Relaxed surfaces of Ni4W (I4/m)

Miller indices refer to the conventional cell with roughly a = 5.7 Å, c = 3.5 Å. A slab's termination, or an adsorbate's site, needn't be the most stable one. Unless it was free, the lattice is the bulk crystal's, which may come from another functional.

A (121) slab (24 Ni and 6 W atoms), relaxed in r2SCAN:
30
Lattice="4.3868 0 0 2.1108 6.2834 0 0 0 25.0497" pbc="T T F"
Ni 1.513 0.068 7.44
Ni 1.449 2.594 7.359
Ni 3.635 3.845 7.38
Ni 5.829 5.082 7.404
W 3.682 1.329 7.493
Ni 0.741 1.294 9.438
Ni 2.914 2.551 9.431
W 5.078 3.817 9.406
Ni 2.877 5.061 9.435
Ni 2.944 0.048 9.455
Ni 2.174 1.257 11.493
Ni 4.347 2.516 11.494
Ni 2.143 3.765 11.487
Ni 4.319 5.019 11.494
W 2.111 6.277 11.513
W 1.407 2.481 13.536
Ni 3.62 1.218 13.557
Ni 3.586 3.739 13.556
Ni 5.762 4.993 13.563
Ni 3.558 6.242 13.556
Ni 0.667 1.181 15.612
Ni 2.85 2.426 15.594
Ni 5.028 3.697 15.615
W 2.827 4.941 15.643
Ni 4.99 6.207 15.618
W 2.112 1.146 17.557
Ni 4.281 2.407 17.61
Ni 2.076 3.676 17.646
Ni 4.27 4.913 17.669
Ni 6.456 6.164 17.691

A (110) slab (16 Ni and 4 W atoms), relaxed in r2SCAN:
20
Lattice="3.5137 0 0 1.7569 4.0196 0 0 0 30.0181" pbc="T T F"
Ni 3.514 0.837 7.476
Ni 1.757 2.442 8.241
W 3.514 4.011 8.959
Ni 3.514 1.619 9.803
Ni 1.757 3.21 10.616
Ni 1.757 0.808 11.375
Ni 3.514 2.406 12.182
W 3.514 0.004 13.006
Ni 1.757 1.606 13.801
Ni 3.514 3.21 14.602
Ni 3.514 0.81 15.416
Ni 1.757 2.414 16.217
W 3.514 4.016 17.012
Ni 3.514 1.614 17.836
Ni 1.757 3.212 18.643
Ni 1.757 0.81 19.402
Ni 3.514 2.401 20.215
W 3.514 0.008 21.059
Ni 1.757 1.578 21.777
Ni 3.514 3.183 22.542

A (231) slab (32 Ni and 8 W atoms), relaxed in r2SCAN:
40
Lattice="4.3868 0 0 -0.8688 8.997 0 0 0 25.9606" pbc="T T F"
Ni 3.657 2.686 7.448
Ni 1.456 1.514 7.716
W 3.694 0.337 8.114
Ni 0.661 8.091 8.326
Ni 2.866 6.874 8.564
Ni 0.668 5.69 8.804
Ni 2.865 4.452 9.062
W 0.721 3.249 9.328
Ni 2.92 2.013 9.691
Ni 0.751 0.778 9.994
Ni 2.074 8.563 10.297
Ni -0.101 7.324 10.551
W 2.092 6.097 10.802
Ni -0.075 4.883 11.087
Ni 2.143 3.662 11.387
Ni -0.031 2.455 11.667
Ni 2.181 1.224 11.982
W -0.863 8.99 12.289
Ni 1.342 7.762 12.572
Ni 3.555 6.54 12.841
Ni 1.371 5.338 13.119
Ni 3.584 4.115 13.388
W 1.402 2.887 13.671
Ni 3.613 1.657 13.979
Ni 1.438 0.426 14.294
Ni 2.782 8.215 14.574
Ni 0.614 6.994 14.874
W 2.833 5.78 15.158
Ni 0.64 4.553 15.41
Ni 2.851 3.315 15.663
Ni 0.656 2.103 15.966
Ni 2.874 0.867 16.27
W -0.183 8.628 16.633
Ni 2.06 7.425 16.899
Ni -0.129 6.187 17.157
Ni 2.059 5.004 17.396
Ni -0.123 3.787 17.635
W 2.1 2.543 17.847
Ni -0.049 1.366 18.244
Ni 2.137 0.195 18.513

A (101) slab (20 Ni and 5 W atoms), relaxed in r2SCAN:
25
Lattice="4.3868 0 0 0.7036 4.33 0 0 0 29.0903" pbc="T T F"
Ni 4.408 2.223 7.486
Ni 2.201 1.137 8.05
W 0.01 0.025 8.631
Ni 2.904 3.22 9.075
Ni 0.763 2.141 9.785
Ni 2.956 1.018 10.365
Ni 1.485 4.247 10.952
W 3.687 3.133 11.565
Ni 1.513 2.029 12.151
Ni 3.725 0.921 12.756
Ni 2.242 4.149 13.344
Ni 4.451 3.046 13.944
W 2.276 1.936 14.545
Ni 4.487 0.826 15.146
Ni 3.014 4.053 15.746
Ni 0.827 2.951 16.335
Ni 3.039 1.843 16.94
W 0.865 0.739 17.525
Ni 3.771 3.955 18.138
Ni 1.596 2.854 18.726
Ni 3.788 1.731 19.306
Ni 1.648 0.652 20.016
W 4.542 3.847 20.459
Ni 2.351 2.735 21.04
Ni 4.531 1.649 21.605
